Relaxed structures: In0.9375Al0.0625As0.875Sb0.125/In0.6875Ga0.3125As0.6875Sb0.3125 on GaSb(001)

Each layer is strained to the substrate's lattice, and an alloy is one quasirandom cell.

A superlattice of the two layers (AlAs38Ga6In41Sb10), relaxed in r2SCAN:
96
Lattice="8.6394 0 0 0 8.6394 0 0 0 36.5673" pbc="T T T"
In 8.62 0.083 0.838
In 0 4.222 0.826
In 4.336 0.062 0.869
In 4.317 4.224 0.865
As 2.149 0.023 2.341
As 6.487 0.029 2.352
As 2.158 4.285 2.379
As 6.479 4.286 2.378
In 6.461 6.507 3.838
In 2.168 2.134 3.909
In 6.472 2.128 3.895
In 2.176 6.495 3.857
As 8.625 6.497 5.336
As 4.332 2.035 5.418
As 8.628 2.138 5.383
As 4.332 6.595 5.414
In 4.393 4.303 6.771
In 8.547 4.33 6.818
Al 4.328 0.011 6.854
In 0 8.626 6.9
As 2.286 0.028 8.287
As 6.36 0.016 8.29
Sb 2.17 4.309 8.394
As 6.45 4.298 8.382
In 6.378 6.501 9.816
In 6.455 2.132 9.903
In 2.285 6.606 9.905
In 2.181 2.052 9.991
Sb 8.628 6.5 11.442
As 4.341 2.147 11.489
As 8.618 2.135 11.455
As 4.354 6.491 11.485
In 4.323 4.321 12.992
In 4.336 8.637 12.999
In 8.627 0.082 13.076
In 0.004 4.236 13.063
As 2.182 0.01 14.525
As 6.459 0.009 14.528
As 2.192 4.317 14.559
As 6.454 4.319 14.561
In 6.436 2.133 16.04
In 2.207 2.145 16.058
In 2.178 6.504 16.066
In 6.466 6.519 16.053
As 8.629 2.134 17.48
As 8.631 6.509 17.548
As 4.334 2.058 17.607
As 4.332 6.604 17.625
In 4.401 4.314 18.984
In 8.547 4.291 18.958
In 0.012 0.037 19.071
Ga 4.325 0.036 19.051
As 2.282 0.087 20.5
As 6.373 0.052 20.47
Sb 2.145 4.279 20.563
As 6.483 4.276 20.563
In 6.435 6.511 21.94
In 2.213 6.604 22.019
In 6.458 2.133 22.13
In 2.192 2.09 22.259
Sb 8.625 6.533 23.628
As 8.605 2.111 23.702
As 4.367 2.223 23.764
Sb 4.342 6.406 23.751
Ga 4.392 4.217 25.219
In 8.563 4.262 25.232
In 0.006 0.057 25.345
In 4.317 0.085 25.293
As 6.352 4.375 26.718
Sb 2.276 4.279 26.795
As 6.455 8.58 26.778
As 2.187 0.044 26.857
Ga 6.346 6.501 28.092
In 6.436 2.147 28.197
Ga 2.291 6.578 28.184
Ga 2.198 2.067 28.29
Sb 8.609 6.477 29.494
As 0.069 2.125 29.557
As 4.347 6.603 29.611
As 4.248 2.035 29.685
In 4.364 4.321 31.021
Ga 4.327 0.01 31.118
In 8.57 4.214 31.099
In 8.634 0.068 31.172
As 6.367 0.049 32.566
As 2.271 0.058 32.564
As 6.446 4.244 32.621
Sb 2.17 4.293 32.691
In 6.458 6.479 34.008
In 2.177 6.624 34.143
In 6.435 2.131 34.232
In 2.202 2.051 34.321
As 4.341 2.133 35.844
As 8.619 2.13 35.767
Sb 4.355 6.471 35.808
Sb 8.601 6.494 35.768
